Relaxed surfaces of ZnCr2N3 (Immm)

Miller indices refer to the conventional cell with roughly a = 2.9 Å, b = 8.8 Å, c = 4.1 Å. A slab's termination, or an adsorbate's site, needn't be the most stable one. Unless it was free, the lattice is the bulk crystal's, which may come from another functional.

A (130) slab (24 Cr, 36 N and 12 Zn atoms, net moment 4.8 μB), relaxed in r2SCAN:
72
Lattice="6.6387 0 0 -2.513 7.7729 0 0 0 25.1856" pbc="T T F"
N 0.314 7.121 6.756
Zn -1.425 6.072 6.991
N 1.677 2.574 7.082
N 4.037 7.66 7.121
Zn -0.372 1.889 7.161
N -0.964 4.113 7.207
Cr 3.58 3.438 7.29
N 2.521 5.195 7.266
Cr 2.275 7.155 7.348
Cr 2.542 0.911 7.413
N 4.233 1.486 7.385
Cr 0.941 4.223 7.519
N 2.153 0.667 9.233
N 3.577 3.343 9.219
N 2.258 7.177 9.183
Cr 0.093 0.002 9.293
Cr -1.151 3.931 9.308
N 0.886 4.55 9.342
Cr 2.911 5.239 9.445
Cr 4.21 1.385 9.452
N -0.511 1.973 9.455
N -1.795 5.862 9.47
Zn 0.213 6.501 9.513
Zn 1.534 2.577 9.56
N 0.133 0.035 11.327
N -1.132 3.92 11.345
Cr 2.061 0.65 11.516
N 4.08 1.312 11.49
Cr -0.551 1.955 11.492
Cr 0.791 4.531 11.52
N 2.818 5.205 11.47
Cr -1.808 5.851 11.496
Zn 3.474 3.269 11.596
N 0.144 6.474 11.638
Zn 2.208 7.147 11.606
N 1.4 2.586 11.655
N 2.059 0.66 13.49
Zn 5.377 3.872 13.54
N 0.803 4.545 13.508
Zn 4.111 7.75 13.549
Cr 1.399 2.595 13.63
Cr 2.754 5.168 13.649
Cr 0.155 6.488 13.626
Cr 4.01 1.291 13.654
N -0.62 1.934 13.655
N -1.871 5.814 13.675
N 3.327 3.211 13.819
N 2.078 7.099 13.801
Zn 1.926 0.669 15.585
Zn 0.734 4.518 15.632
N 3.971 1.273 15.69
Cr 5.888 1.861 15.693
N 2.742 5.157 15.675
Cr 4.675 5.78 15.701
N 0.061 6.469 15.803
Cr 2.098 7.088 15.837
N 1.307 2.579 15.913
Cr 3.367 3.244 15.853
N 4.008 7.676 15.926
N 5.328 3.842 15.962
Cr 0.006 6.796 17.626
Cr 0.918 2.334 17.732
N 5.865 1.76 17.761
Cr 5.31 3.864 17.798
N -1.574 5.824 17.879
N 1.91 6.906 17.939
Cr 4.005 7.581 17.855
Zn 3.832 1.357 17.985
N 3.549 3.358 18.024
N 1.782 0.671 18.064
Zn 2.372 4.947 18.154
N 0.633 3.898 18.389

A (001) slab (24 Cr, 36 N and 12 Zn atoms, net moment 1.2 μB), relaxed in r2SCAN:
72
Lattice="5.8831 0 0 -2.8607 9.1188 0 0 0 24.4913" pbc="T T F"
N 0.914 4.232 6.845
N 3.835 4.919 6.867
N 4.391 1.75 6.994
N 1.609 7.239 6.963
Zn 5.744 0.048 7.094
Zn 2.908 0.11 7.088
N 1.462 1.558 7.089
Cr 2.797 3.124 7.063
Cr -0.007 5.992 7.061
N -1.363 7.561 7.069
Cr 0.103 2.749 7.257
Cr 3.184 6.434 7.317
N 2.878 3.024 9.026
N 0.067 6.12 9.024
N 2.925 0.003 9.144
N 5.848 0.004 9.146
N -0.072 2.914 9.099
N 3.003 6.244 9.104
Cr 1.441 1.506 9.199
Cr 4.323 1.55 9.158
Zn 4.424 4.538 9.195
Zn 1.459 4.571 9.197
Cr -1.344 7.648 9.196
Cr 1.519 7.61 9.178
Zn 2.931 0.002 11.224
N 1.526 1.697 11.22
N 4.44 1.703 11.203
N 4.433 4.566 11.246
N 1.468 7.445 11.198
N -1.453 7.454 11.207
Zn 2.975 9.112 11.197
Cr 0.013 3.073 11.264
Cr 2.932 3.11 11.268
N 1.491 4.57 11.253
Cr 0.012 6.044 11.275
Cr 2.968 6.07 11.277
N 5.86 0.015 13.247
Cr 1.41 1.541 13.228
Cr 4.348 1.547 13.223
Cr -1.383 7.623 13.249
Cr 1.553 7.615 13.248
N 2.922 0.014 13.266
N -0.047 2.912 13.281
N 2.894 2.916 13.284
Zn 1.466 4.56 13.327
Zn 4.408 4.555 13.322
N 0.085 6.243 13.28
N 3.024 6.244 13.277
Zn 2.94 0.007 15.27
Zn 5.877 0.006 15.258
N 1.492 1.68 15.312
N 4.434 1.68 15.312
Cr 0.008 6.038 15.34
Cr 2.953 6.038 15.341
N -1.48 7.46 15.349
N 1.464 7.458 15.349
Cr -0.012 3.109 15.396
Cr 2.928 3.111 15.397
N 1.459 4.568 15.399
N 4.401 4.568 15.397
Cr 1.461 1.515 17.143
Cr 4.404 1.516 17.143
Cr -1.396 7.677 17.187
Cr 1.547 7.675 17.186
N 0.154 0.069 17.374
N 3.097 0.068 17.378
N -0.029 2.758 17.46
N 2.913 2.758 17.46
N 0.049 6.44 17.465
N 2.989 6.44 17.467
Zn 0.05 4.602 17.696
Zn 2.99 4.601 17.699

A (150) slab (32 Cr, 48 N and 16 Zn atoms), relaxed in r2SCAN:
96
Lattice="4.0845 0 0 0 17.3741 0 0 0 26.6311" pbc="T T F"
Zn 2.042 11.553 6.99
N 0 11.604 7.073
N 0 4.901 7.637
Cr 2.042 4.899 7.769
N 2.042 13.488 7.804
Cr 0 13.3 7.907
N 0 15.265 8.002
N 2.042 6.622 8.162
Cr 2.042 15.333 8.295
Cr 0 6.652 8.447
Zn 0 0.008 8.525
N 0 8.627 8.63
Zn 2.042 8.784 8.595
N 2.042 0.092 8.678
Cr 0 10.706 9.057
N 2.042 10.877 9.176
N 0 2.098 9.271
N 2.042 3.862 9.331
Cr 2.042 1.874 9.375
Cr 0 3.997 9.581
N 0 12.716 9.628
Cr 2.042 12.801 9.743
N 0 6.145 10.21
N 2.042 14.928 10.198
Zn 0 14.971 10.26
Zn 2.042 6.295 10.366
Cr 0 8.294 10.702
N 2.042 8.363 10.8
Cr 2.042 16.875 10.795
N 0 17.049 10.845
N 0 10.202 11.081
N 2.042 1.534 11.155
Cr 2.042 10.37 11.166
Cr 0 1.625 11.282
N 0 3.689 11.654
N 2.042 12.374 11.741
Zn 2.042 3.726 11.834
Zn 0 12.395 11.797
Cr 0 5.707 12.32
Cr 2.042 14.404 12.335
N 2.042 5.842 12.389
N 0 14.547 12.381
N 0 7.695 12.691
Cr 2.042 7.868 12.744
N 2.042 16.395 12.735
Cr 0 16.536 12.799
Zn 0 9.882 13.221
N 0 1.183 13.329
N 2.042 9.861 13.303
Zn 2.042 1.162 13.411
Cr 2.042 11.882 13.833
Cr 0 3.176 13.888
N 2.042 3.349 13.941
N 0 12.023 13.897
N 0 5.202 14.243
Cr 2.042 5.336 14.311
N 2.042 13.871 14.251
Cr 0 14.014 14.297
Zn 0 7.318 14.797
Zn 2.042 16.023 14.835
N 0 16.044 14.891
N 2.042 7.355 14.978
Cr 2.042 9.419 15.349
Cr 0 0.674 15.466
N 0 9.51 15.476
N 2.042 0.842 15.551
N 0 2.681 15.831
N 2.042 11.369 15.787
Cr 0 11.543 15.838
Cr 2.042 2.75 15.93
Zn 0 4.749 16.265
N 2.042 4.899 16.421
Zn 2.042 13.447 16.372
N 0 13.49 16.434
Cr 0 15.617 16.889
N 2.042 15.702 17.005
Cr 2.042 7.047 17.05
N 0 7.182 17.301
Cr 0 9.17 17.256
N 2.042 8.946 17.36
N 0 0.167 17.456
Cr 2.042 0.338 17.575
Zn 0 2.26 18.037
N 2.042 2.417 18.001
N 0 10.951 17.953
Zn 2.042 11.036 18.107
Cr 2.042 4.392 18.185
Cr 0 13.085 18.338
N 0 4.423 18.469
N 2.042 13.153 18.63
Cr 2.042 15.118 18.725
N 0 14.93 18.828
Cr 0 6.145 18.862
N 2.042 6.143 18.994
N 2.042 16.814 19.559
Zn 0 16.865 19.642

A (010) slab (12 Cr, 18 N and 6 Zn atoms, net moment 2.3 μB), relaxed in r2SCAN:
36
Lattice="4.0845 0 0 0 5.8831 0 0 0 27.9582" pbc="T T F"
Zn 2.042 1.547 7.209
N 0 1.634 7.279
Cr 0 0.038 8.678
N 2.042 0.052 8.769
Cr 0 2.691 8.817
N 2.042 2.921 8.849
N 0 4.326 9.819
Cr 2.042 4.434 9.981
N 0 1.362 10.086
Cr 2.042 1.44 10.29
N 2.042 2.948 11.663
Zn 0 3.056 11.747
N 2.042 5.84 11.662
Zn 0 0.017 11.805
Cr 2.042 1.465 13.226
Cr 2.042 4.392 13.197
N 0 1.55 13.348
N 0 4.467 13.363
N 2.042 2.903 14.61
N 2.042 5.869 14.595
Cr 0 2.988 14.732
Cr 0 0.061 14.761
Zn 2.042 1.396 16.212
Zn 2.042 4.436 16.154
N 0 1.504 16.295
N 0 4.496 16.296
Cr 0 3.013 17.668
N 2.042 3.09 17.872
Cr 0 0.018 17.977
N 2.042 0.127 18.139
N 0 1.532 19.109
Cr 2.042 1.761 19.141
N 0 4.401 19.189
Cr 2.042 4.415 19.28
N 2.042 2.819 20.679
Zn 0 2.906 20.749
